Relaxed structures: P4/mmm FePt(100) on P-6m2 WC(10-10)

4 cells of FePt(100) on 5 of WC(10-10), with [010] along [0001]; the film is strained by +3.9% and −2.1% in the plane and −1.0% along its normal. The learned potential PET-MAD placed the film on the substrate, for up to three pairs of terminations. DFT then relaxed up to 6 Å on each side of the interface, with the rest of the substrate held and the rest of the film rigid, and the same atoms of each slab alone.

The interface (25 C, 20 Fe, 20 Pt and 25 W atoms), relaxed in r2SCAN+rVV10:
90
Lattice="2.8329 0 0 0 14.5245 0 0 0 38.4" pbc="T T F"
W 2.83 0 6.92
W 2.83 2.905 6.92
W 2.83 5.809 6.92
W 2.83 8.714 6.92
W 2.83 11.619 6.92
C 1.413 1.452 7.646
C 1.413 4.357 7.646
C 1.413 7.262 7.646
C 1.413 10.167 7.646
C 1.413 13.072 7.646
W 2.831 1.452 9.351
W 2.831 4.357 9.351
W 2.831 7.262 9.351
W 2.831 10.167 9.351
W 2.831 13.072 9.351
C 1.411 0 10.207
C 1.411 2.905 10.207
C 1.411 5.81 10.207
C 1.411 8.715 10.207
C 1.411 11.62 10.207
W 0 0 11.881
W 0 2.905 11.881
W 0 5.81 11.881
W 0 8.715 11.881
W 0 11.62 11.881
C 1.416 1.452 12.719
C 1.416 4.357 12.719
C 1.416 7.262 12.719
C 1.416 10.167 12.719
C 1.416 13.072 12.719
W 0 1.452 14.372
W 0 4.357 14.391
W 0 7.257 14.419
W 0 10.172 14.419
W 0 13.073 14.391
C 1.417 0.003 15.188
C 1.417 2.902 15.188
C 1.417 5.8 15.258
C 1.417 8.715 15.268
C 1.417 11.63 15.259
W 0.001 0.023 16.86
W 0.001 2.882 16.86
W 0.001 5.779 16.954
W 0.001 8.715 16.956
W 0.001 11.651 16.955
C 1.417 4.277 17.646
C 1.417 7.237 17.602
C 1.417 10.192 17.602
C 1.417 13.153 17.646
C 1.417 1.453 17.712
Fe 1.417 3.012 19.154
Fe 1.417 14.417 19.155
Fe 1.418 6.827 19.476
Fe 1.418 10.597 19.477
Pt 0.002 4.896 20.498
Pt 0.002 8.711 20.544
Pt 0.002 12.531 20.494
Pt 0.002 1.453 20.702
Fe 1.418 6.856 21.975
Fe 1.418 10.57 21.973
Fe 1.418 14.171 22.049
Fe 1.418 3.255 22.053
Pt 0.002 5.087 23.293
Pt 0.002 8.713 23.291
Pt 0.002 12.339 23.291
Pt 0.002 1.45 23.371
Fe 1.418 3.266 24.671
Fe 1.418 6.897 24.671
Fe 1.418 10.528 24.671
Fe 1.418 14.16 24.671
Pt 0.002 1.451 26.021
Pt 0.002 5.082 26.021
Pt 0.002 8.713 26.021
Pt 0.002 12.344 26.021
Fe 1.418 3.266 27.372
Fe 1.418 6.897 27.372
Fe 1.418 10.528 27.372
Fe 1.418 14.16 27.372
Pt 0.002 1.451 28.722
Pt 0.002 5.082 28.722
Pt 0.002 8.713 28.722
Pt 0.002 12.344 28.722
Fe 1.418 3.266 30.072
Fe 1.418 6.897 30.072
Fe 1.418 10.528 30.072
Fe 1.418 14.16 30.072
Pt 0.002 1.451 31.422
Pt 0.002 5.082 31.422
Pt 0.002 8.713 31.422
Pt 0.002 12.344 31.422

The strained slab of P4/mmm FePt(100) alone (20 Fe and 20 Pt atoms), relaxed in r2SCAN+rVV10:
40
Lattice="2.8329 0 0 0 14.5245 0 0 0 25.6" pbc="T T F"
Fe 1.419 3.266 6.91
Fe 1.419 6.897 6.91
Fe 1.419 10.528 6.91
Fe 1.419 14.159 6.91
Pt 0.001 1.45 7.97
Pt 0.001 5.082 7.97
Pt 0.001 8.713 7.97
Pt 0.001 12.344 7.97
Fe 1.419 3.266 9.379
Fe 1.419 6.897 9.379
Fe 1.419 10.528 9.379
Fe 1.419 14.159 9.379
Pt 0.002 1.45 10.75
Pt 0.002 5.082 10.75
Pt 0.002 8.713 10.75
Pt 0.002 12.344 10.75
Fe 1.419 3.266 12.125
Fe 1.419 6.897 12.125
Fe 1.419 10.528 12.125
Fe 1.419 14.159 12.125
Pt 0.002 1.45 13.475
Pt 0.002 5.082 13.475
Pt 0.002 8.713 13.475
Pt 0.002 12.344 13.475
Fe 1.419 3.266 14.825
Fe 1.419 6.897 14.825
Fe 1.419 10.528 14.825
Fe 1.419 14.159 14.825
Pt 0.002 1.45 16.176
Pt 0.002 5.082 16.176
Pt 0.002 8.713 16.176
Pt 0.002 12.344 16.176
Fe 1.419 3.266 17.526
Fe 1.419 6.897 17.526
Fe 1.419 10.528 17.526
Fe 1.419 14.159 17.526
Pt 0.002 1.45 18.876
Pt 0.002 5.082 18.876
Pt 0.002 8.713 18.876
Pt 0.002 12.344 18.876
